Relaxed point defects in Ta2V2C3 (C2/m)

Each is one defect in a periodic cell, named by the atoms that it adds and removes. Nearby atoms may have rearranged, and its site needn't be the most stable one. Unless it was free, the lattice is the bulk crystal's, which may come from another functional.

One interstitial H atom (C18HTa12V12), relaxed in r2SCAN with the lattice free:
43
Lattice="6.5924 4.5974 -5.0296 -10.3246 0 0.0349 -6.5924 4.5974 5.0296" pbc="T T T"
Ta 0.024 4.595 -4.311
C 3.684 4.595 -3.766
V 2.458 3.06 -3.272
V -2.71 4.614 -3.252
V 2.444 6.128 -3.269
H -3.842 6.128 -2.778
V -1.02 3.07 -1.781
V -6.178 4.597 -1.754
V -0.978 6.128 -1.773
C -2.248 1.53 -1.288
C -7.402 3.064 -1.259
C -2.233 4.599 -1.272
C -7.405 6.128 -1.254
C -2.233 7.657 -1.272
Ta -8.905 1.53 -0.716
Ta -3.745 3.062 -0.71
Ta -8.907 4.595 -0.695
Ta -3.74 6.128 -0.715
Ta -8.907 7.661 -0.695
C -5.155 1.53 0.001
C 0.008 3.061 -0.029
C -5.156 4.595 0
C 0.011 6.128 -0.011
C -5.156 7.66 0
Ta -1.409 1.53 0.692
Ta -6.568 3.063 0.719
Ta -1.399 4.596 0.697
Ta -6.559 6.128 0.727
Ta -1.399 7.659 0.697
C -8.061 1.53 1.269
C -2.909 3.064 1.264
C -8.067 4.604 1.275
C -2.898 6.128 1.263
C -8.067 7.652 1.275
V -9.302 3.044 1.778
V -4.134 4.599 1.757
V -9.307 6.128 1.772
V -7.612 4.588 3.249
V -12.771 3.062 3.276
V -12.758 6.128 3.275
C -13.995 4.594 3.771
Ta -10.337 4.596 4.32
C -6.585 4.597 5.001

One interstitial B atom (BC30Ta20V20), relaxed in r2SCAN with the lattice free:
71
Lattice="-3.7841 -7.6743 -5.1064 3.7841 -7.6744 5.1064 -10.2423 0 -0.1364" pbc="T T T"
Ta -10.331 -7.684 -4.471
C -11.823 -9.215 -3.924
C -6.699 -7.675 -3.89
C -11.848 -6.139 -3.917
V -7.931 -6.139 -3.365
V -7.884 -9.197 -3.342
V -2.913 -7.586 -3.245
B -4.45 -6.139 -2.591
V -11.269 -12.275 -2.006
V -11.257 -9.197 -1.976
V -11.211 -6.139 -1.954
V -11.257 -3.081 -1.976
V -6.108 -10.736 -1.873
V -5.986 -7.586 -1.938
V -5.986 -4.692 -1.938
C -7.344 -12.276 -1.353
C -7.318 -9.215 -1.394
C -7.293 -6.139 -1.402
C -7.318 -3.064 -1.394
C -2.241 -10.741 -1.345
C -2.2 -7.675 -1.292
C -2.2 -4.603 -1.292
Ta -8.844 -13.814 -0.809
Ta -3.745 -12.275 -0.76
Ta -8.842 -10.754 -0.791
Ta -8.811 -7.684 -0.848
Ta -8.811 -4.594 -0.848
Ta -8.842 -1.524 -0.791
Ta -3.708 -9.214 -0.692
Ta -3.708 -3.065 -0.692
Ta -3.667 -6.139 -0.63
C -10.26 -12.279 -0.195
C -10.232 -9.208 -0.167
C -10.227 -6.139 -0.177
C -10.232 -3.071 -0.167
C -5.131 -13.814 -0.036
C -5.125 -10.745 -0.046
C -5.097 -7.674 -0.017
C -5.097 -4.604 -0.017
C -5.125 -1.533 -0.046
Ta -1.448 -13.814 0.554
Ta -6.547 -12.269 0.635
Ta -1.407 -10.739 0.616
Ta -6.515 -9.199 0.579
Ta -6.513 -6.139 0.596
Ta -6.515 -3.08 0.579
Ta -1.407 -1.539 0.616
Ta -1.37 -7.677 0.684
Ta -1.37 -4.601 0.684
C -8.013 -7.677 1.141
C -8.013 -4.601 1.141
C -2.915 -12.278 1.216
C -8.039 -10.738 1.182
C -2.874 -9.212 1.269
C -2.874 -3.067 1.269
C -2.828 -6.139 1.351
V -4.1 -10.755 1.764
V 0.993 -9.217 1.797
V -4.089 -7.678 1.793
V 0.998 -6.139 1.75
V -4.089 -4.601 1.793
V 0.993 -3.062 1.797
V 0.871 -12.367 1.862
V -7.484 -7.678 3.101
V -2.324 -9.217 3.233
V -2.328 -6.139 3.28
C 1.497 -6.139 3.68
C 1.543 -9.212 3.762
C -3.56 -7.677 3.753
Ta 0.04 -7.677 4.347
C -6.476 -7.674 4.911

One interstitial Al atom (AlC30Ta20V20), relaxed in r2SCAN with the lattice free:
71
Lattice="-3.715 -7.6985 -5.01 3.715 -7.6985 5.0099 -10.3721 0 0.1064" pbc="T T T"
Ta -10.278 -7.7 -4.268
C -11.761 -9.3 -3.697
C -11.761 -6.101 -3.697
C -6.595 -7.7 -3.647
V -12.822 -7.7 -3.336
V -7.859 -9.244 -3.187
V -7.859 -6.156 -3.187
Al -4.447 -7.7 -2.482
V -11.411 -12.311 -1.674
V -6.199 -10.778 -1.69
V -11.408 -9.244 -1.672
V -11.408 -6.156 -1.672
V -6.199 -4.623 -1.69
V -11.411 -3.089 -1.674
V -6.445 -7.7 -1.522
C -2.277 -10.773 -1.268
C -2.3 -7.7 -1.317
C -2.277 -4.628 -1.268
C -7.418 -12.305 -1.202
C -7.505 -9.3 -1.161
C -7.505 -6.101 -1.161
C -7.418 -3.096 -1.202
Ta -8.925 -13.836 -0.695
Ta -3.773 -12.314 -0.669
Ta -3.773 -3.087 -0.669
Ta -8.925 -1.565 -0.695
Ta -8.966 -10.786 -0.629
Ta -3.761 -9.289 -0.573
Ta -8.988 -7.7 -0.591
Ta -3.761 -6.112 -0.573
Ta -8.966 -4.615 -0.629
C -0.02 -9.245 -0.022
C -0.02 -6.156 -0.022
C -5.16 -13.854 0.067
C -10.364 -12.323 0.069
C -5.187 -10.776 0.083
C -5.187 -4.625 0.083
C -10.364 -3.077 0.069
C -5.16 -1.546 0.067
C -5.24 -7.7 0.158
Ta -1.418 -13.81 0.619
Ta -1.419 -1.59 0.619
Ta -1.407 -10.785 0.715
Ta -1.435 -7.7 0.689
Ta -1.407 -4.615 0.715
Ta -6.585 -12.313 0.781
Ta -6.626 -9.263 0.847
Ta -6.626 -6.137 0.847
Ta -6.585 -3.087 0.781
C -2.903 -12.326 1.313
C -2.896 -9.244 1.343
C -2.896 -6.157 1.343
C -2.903 -3.074 1.313
C -8.133 -10.794 1.353
C -8.163 -7.7 1.371
C -8.133 -4.606 1.353
V 1.019 -12.321 1.735
V 1.019 -3.079 1.735
V -4.141 -10.788 1.826
V 0.977 -9.253 1.75
V -4.146 -7.7 1.827
V 0.977 -6.148 1.75
V -4.141 -4.613 1.826
V -2.441 -9.253 3.305
V -7.69 -7.7 3.334
V -2.441 -6.148 3.305
C 1.431 -9.244 3.712
C 1.431 -6.157 3.712
C -3.674 -7.7 3.791
Ta -0.029 -7.7 4.366
C -6.596 -7.7 5.003

One interstitial O atom (C30OTa20V20), relaxed in r2SCAN with the lattice free:
71
Lattice="-3.7559 -7.6754 -5.0466 3.7559 -7.6754 5.0466 -10.2835 0 -0.0468" pbc="T T T"
Ta -10.314 -7.677 -4.369
C -11.805 -9.218 -3.82
C -6.653 -7.677 -3.8
C -11.815 -6.141 -3.814
V -7.875 -9.211 -3.288
V -2.743 -7.684 -3.265
V -7.888 -6.141 -3.302
O -4.44 -6.141 -2.543
V -11.291 -12.284 -1.867
V -6.128 -10.759 -1.809
V -11.289 -9.211 -1.845
V -6.138 -7.684 -1.82
V -11.276 -6.141 -1.831
V -6.138 -4.599 -1.82
V -11.289 -3.072 -1.845
C -7.37 -12.28 -1.302
C -2.239 -10.748 -1.312
C -7.359 -9.218 -1.313
C -2.228 -7.677 -1.286
C -7.349 -6.141 -1.319
C -2.228 -4.606 -1.286
C -7.359 -3.064 -1.313
Ta -8.885 -13.817 -0.761
Ta -8.876 -10.745 -0.757
Ta -8.851 -7.677 -0.763
Ta -8.851 -4.606 -0.763
Ta -8.876 -1.538 -0.757
Ta -3.741 -12.28 -0.737
Ta -3.719 -9.217 -0.689
Ta -3.719 -3.066 -0.689
Ta -3.698 -6.141 -0.627
C -10.285 -12.277 -0.063
C -10.271 -9.21 -0.07
C -10.275 -6.141 -0.076
C -10.271 -3.073 -0.07
C -5.133 -13.817 -0.01
C -5.137 -10.748 -0.016
C -5.123 -7.681 -0.023
C -5.123 -4.602 -0.023
C -5.137 -1.534 -0.016
Ta -1.427 -13.817 0.588
Ta -1.406 -10.741 0.65
Ta -1.406 -1.541 0.65
Ta -6.558 -12.281 0.678
Ta -6.533 -9.214 0.671
Ta -1.384 -7.678 0.698
Ta -6.523 -6.141 0.675
Ta -1.384 -4.605 0.698
Ta -6.533 -3.069 0.671
C -2.897 -12.282 1.247
C -8.049 -10.74 1.227
C -8.038 -7.678 1.216
C -8.038 -4.605 1.216
C -2.886 -9.211 1.273
C -2.849 -6.141 1.331
C -2.886 -3.072 1.273
V 1.013 -12.274 1.781
V -4.119 -10.747 1.759
V 1.003 -9.2 1.769
V -4.117 -7.674 1.781
V 1.008 -6.141 1.751
V -4.117 -4.609 1.781
V 1.003 -3.083 1.769
V -2.373 -9.2 3.238
V -7.536 -7.674 3.18
V -2.377 -6.141 3.257
C 1.517 -9.211 3.734
C -3.614 -7.678 3.745
C 1.479 -6.141 3.677
Ta 0.015 -7.678 4.31
C -6.53 -7.681 4.984

One interstitial He atom (C30HeTa20V20), relaxed in r2SCAN with the lattice free:
71
Lattice="-3.738 -7.6717 -5.0148 3.738 -7.6717 5.0148 -10.322 0 0.0213" pbc="T T T"
Ta -10.341 -7.697 -4.386
C -6.644 -7.679 -3.751
C -11.817 -9.207 -3.734
C -11.786 -6.137 -3.723
V -2.725 -7.677 -3.264
V -7.824 -6.137 -3.274
V -7.901 -9.201 -3.248
He -9.428 -6.137 -2.583
V -6.178 -10.729 -1.78
V -11.33 -9.201 -1.752
V -6.185 -7.672 -1.754
V -6.185 -4.603 -1.754
V -11.33 -3.074 -1.752
V -11.333 -12.273 -1.748
V -11.44 -6.137 -1.714
C -7.422 -12.27 -1.293
C -2.246 -10.738 -1.269
C -7.415 -9.204 -1.265
C -2.273 -7.682 -1.264
C -7.429 -6.137 -1.258
C -2.273 -4.593 -1.264
C -7.415 -3.071 -1.265
Ta -8.918 -13.809 -0.7
Ta -3.759 -12.276 -0.723
Ta -8.928 -10.735 -0.704
Ta -3.758 -9.206 -0.716
Ta -3.763 -6.137 -0.7
Ta -3.758 -3.068 -0.716
Ta -8.928 -1.539 -0.704
Ta -8.892 -7.699 -0.611
Ta -8.892 -4.576 -0.611
C -5.174 -13.809 0.007
C -10.323 -12.273 0.019
C -5.165 -10.739 -0.012
C -0.009 -9.209 0.006
C -5.173 -7.674 0.001
C -10.322 -6.137 -0.018
C -5.173 -4.6 0.001
C -0.009 -3.066 0.006
C -5.165 -1.535 -0.012
Ta -6.603 -12.249 0.629
Ta -1.407 -13.809 0.694
Ta -1.417 -10.738 0.71
Ta -6.57 -9.213 0.72
Ta -1.411 -7.673 0.723
Ta -6.568 -6.137 0.734
Ta -1.411 -4.601 0.723
Ta -6.57 -3.062 0.72
Ta -1.417 -1.537 0.71
C -2.906 -12.268 1.264
C -8.079 -10.74 1.281
C -2.925 -9.209 1.263
C -8.074 -7.675 1.311
C -2.93 -6.137 1.264
C -8.074 -4.6 1.311
C -2.925 -3.066 1.263
V 1.013 -12.27 1.751
V -4.163 -10.745 1.767
V 1.004 -9.217 1.776
V -4.161 -7.676 1.765
V 0.989 -6.137 1.78
V -4.161 -4.598 1.765
V 1.004 -3.057 1.776
V -2.44 -9.217 3.235
V -2.43 -6.137 3.221
V -7.595 -7.673 3.267
C 1.492 -9.209 3.746
C -3.684 -7.676 3.721
C 1.492 -6.137 3.745
Ta -0.021 -7.671 4.292
C -6.584 -7.674 5.034

One interstitial F atom (C30FTa20V20), relaxed in r2SCAN with the lattice free:
71
Lattice="-3.7498 -7.6804 -5.0344 3.7498 -7.6804 5.0344 -10.3185 0 -0.0078" pbc="T T T"
Ta -10.381 -7.695 -4.538
C -11.812 -9.228 -3.78
C -6.671 -7.695 -3.758
C -11.812 -6.162 -3.78
V -7.835 -9.302 -3.286
V -2.714 -7.695 -3.281
V -7.835 -6.088 -3.286
F -9.613 -7.695 -2.531
V -11.326 -12.319 -1.785
V -6.164 -10.778 -1.783
V -11.392 -9.302 -1.776
V -6.195 -7.695 -1.773
V -11.392 -6.088 -1.776
V -6.164 -4.611 -1.783
V -11.326 -3.071 -1.785
C -7.41 -12.304 -1.305
C -2.257 -10.781 -1.275
C -7.415 -9.228 -1.282
C -2.237 -7.695 -1.296
C -7.415 -6.162 -1.282
C -2.257 -4.609 -1.275
C -7.41 -3.086 -1.305
Ta -8.926 -13.827 -0.74
Ta -3.761 -12.296 -0.743
Ta -8.9 -10.759 -0.696
Ta -3.746 -9.228 -0.722
Ta -3.746 -6.162 -0.722
Ta -8.9 -4.631 -0.696
Ta -3.761 -3.093 -0.743
Ta -8.926 -1.563 -0.74
Ta -8.846 -7.695 -0.524
C -5.161 -13.836 0.003
C -10.319 -12.302 -0.013
C -5.158 -10.768 -0.015
C -10.316 -9.234 -0.03
C -5.168 -7.695 -0.026
C -10.316 -6.156 -0.03
C -5.158 -4.621 -0.014
C -10.319 -3.088 -0.013
C -5.161 -1.553 0.003
C -10.309 -0.014 -0.002
Ta -1.413 -13.842 0.702
Ta -6.577 -12.311 0.669
Ta -1.398 -10.774 0.724
Ta -6.551 -9.243 0.712
Ta -1.395 -7.695 0.68
Ta -6.551 -6.146 0.712
Ta -1.398 -4.616 0.724
Ta -6.577 -3.078 0.669
Ta -1.413 -1.547 0.702
C -2.912 -9.232 1.247
C -2.912 -6.158 1.247
C -2.902 -12.289 1.256
C -8.067 -10.766 1.277
C -8.067 -4.623 1.277
C -2.902 -3.1 1.256
C -8.028 -7.695 1.357
V -4.141 -7.695 1.741
V 1.005 -12.292 1.763
V -4.151 -10.751 1.757
V 0.997 -9.241 1.806
V 0.997 -6.149 1.806
V -4.151 -4.638 1.757
V 1.005 -3.098 1.763
V -2.406 -9.241 3.208
V -2.406 -6.149 3.208
V -7.586 -7.695 3.265
C -3.699 -7.695 3.65
C 1.503 -9.232 3.768
C 1.503 -6.158 3.768
Ta -0.013 -7.695 4.335

One interstitial Cl atom (C30ClTa20V20), relaxed in r2SCAN with the lattice free:
71
Lattice="-3.7771 -7.6877 -5.1107 3.7771 -7.6877 5.1107 -10.3118 0 -0.0693" pbc="T T T"
Ta -10.34 -7.664 -4.425
C -11.825 -9.206 -3.852
C -6.676 -7.675 -3.861
C -11.817 -6.104 -3.873
V -7.901 -9.206 -3.356
V -2.674 -7.622 -3.29
V -7.903 -6.13 -3.32
Cl -4.452 -9.203 -2.561
V -11.314 -12.283 -1.871
V -11.314 -6.13 -1.871
V -11.309 -3.065 -1.94
V -6.231 -10.79 -1.831
V -11.316 -9.206 -1.835
V -6.231 -7.622 -1.831
V -6.147 -4.584 -1.816
C -7.399 -12.307 -1.318
C -2.228 -10.737 -1.261
C -7.392 -9.206 -1.338
C -2.228 -7.675 -1.26
C -7.4 -6.104 -1.318
C -2.246 -4.598 -1.329
C -7.383 -3.062 -1.29
Ta -8.898 -13.817 -0.759
Ta -8.877 -10.748 -0.765
Ta -8.877 -7.664 -0.765
Ta -8.898 -4.595 -0.759
Ta -3.767 -3.076 -0.748
Ta -8.907 -1.518 -0.743
Ta -3.716 -12.27 -0.646
Ta -3.716 -6.142 -0.646
Ta -3.635 -9.206 -0.369
C -10.304 -15.355 -0.066
C -10.296 -12.289 -0.07
C -10.306 -9.206 -0.086
C -10.296 -6.123 -0.07
C -10.304 -3.057 -0.066
C -5.144 -13.811 -0.01
C -5.136 -10.744 -0.014
C -5.136 -7.668 -0.014
C -5.144 -4.601 -0.01
C -5.133 -1.518 0.006
Ta -1.493 -1.519 0.358
Ta -1.412 -13.83 0.635
Ta -1.412 -4.582 0.636
Ta -6.542 -12.283 0.679
Ta -1.361 -10.764 0.737
Ta -6.533 -9.206 0.663
Ta -1.361 -7.648 0.737
Ta -6.542 -6.129 0.679
Ta -6.563 -3.06 0.685
C -8.057 -10.75 1.21
C -8.057 -7.662 1.21
C -8.04 -4.62 1.238
C -2.882 -12.286 1.319
C -2.882 -6.126 1.319
C -2.899 -3.049 1.25
C -2.792 -9.206 1.479
V 1.02 -12.272 1.805
V 1.03 -9.206 1.751
V 1.019 -6.14 1.805
V -4.126 -4.595 1.791
V 1.103 -3.103 1.82
V -4.131 -10.753 1.86
V -4.131 -7.659 1.86
V -7.531 -7.659 3.17
V -2.38 -9.206 3.349
V -2.37 -6.14 3.295
C 1.441 -9.206 3.621
C -3.606 -7.662 3.821
C 1.532 -6.126 3.781
Ta 0.01 -7.648 4.363

One interstitial Fe atom (C30FeTa20V20, net moment 1.3 μB), relaxed in r2SCAN with the lattice free:
71
Lattice="-3.7369 -7.6833 -5.008 3.7367 -7.6834 5.008 -10.3784 0 0.0655" pbc="T T T"
Ta -10.369 -7.72 -4.343
C -6.616 -7.733 -3.766
C -11.855 -9.213 -3.692
C -11.861 -6.148 -3.66
V -7.712 -6.148 -3.353
V -2.731 -7.692 -3.252
V -7.911 -9.219 -3.242
Fe -9.66 -6.147 -2.469
V -6.228 -10.751 -1.753
V -6.213 -7.692 -1.754
V -6.213 -4.603 -1.754
V -11.383 -12.283 -1.708
V -11.411 -9.219 -1.699
V -11.411 -3.076 -1.699
V -11.61 -6.148 -1.589
C -7.481 -12.288 -1.272
C -2.254 -10.749 -1.272
C -7.462 -6.148 -1.282
C -7.467 -9.214 -1.249
C -2.328 -7.732 -1.241
C -2.328 -4.563 -1.241
C -7.467 -3.082 -1.249
Ta -3.767 -12.286 -0.75
Ta -8.975 -10.757 -0.668
Ta -3.792 -9.234 -0.709
Ta -3.819 -6.148 -0.667
Ta -3.793 -3.062 -0.709
Ta -8.976 -1.539 -0.668
Ta -8.961 -13.831 -0.644
Ta -8.953 -7.721 -0.598
Ta -8.953 -4.575 -0.598
C -5.164 -13.831 -0.041
C -5.201 -10.766 0.004
C -0.006 -9.213 -0.002
C -5.211 -7.692 0.012
C -0.043 -6.148 0.042
C -5.211 -4.604 0.012
C -0.006 -3.083 -0.002
C -5.201 -1.529 0.004
C -10.374 -12.287 0.055
Ta -1.388 -13.831 0.668
Ta -6.632 -12.258 0.665
Ta -1.414 -10.745 0.71
Ta -6.61 -9.222 0.735
Ta -6.624 -6.148 0.711
Ta -6.61 -3.073 0.735
Ta -1.415 -1.55 0.71
Ta -1.44 -7.692 0.752
Ta -1.44 -4.603 0.752
C -2.879 -12.246 1.242
C -8.118 -10.765 1.316
C -2.952 -9.23 1.274
C -8.104 -7.691 1.339
C -2.971 -6.148 1.291
C -8.104 -4.604 1.339
C -2.952 -3.066 1.274
V 1.006 -12.286 1.756
V -4.174 -10.759 1.766
V 1.021 -9.228 1.755
V -4.202 -7.696 1.775
V 1.029 -6.148 1.753
V -4.202 -4.6 1.775
V 1.021 -3.068 1.755
V -2.491 -9.228 3.254
V -7.646 -7.696 3.3
V -2.499 -6.148 3.256
C 1.482 -9.23 3.736
C -3.744 -7.691 3.736
C 1.501 -6.148 3.718
Ta -0.03 -7.692 4.257
C -6.637 -7.692 5.063
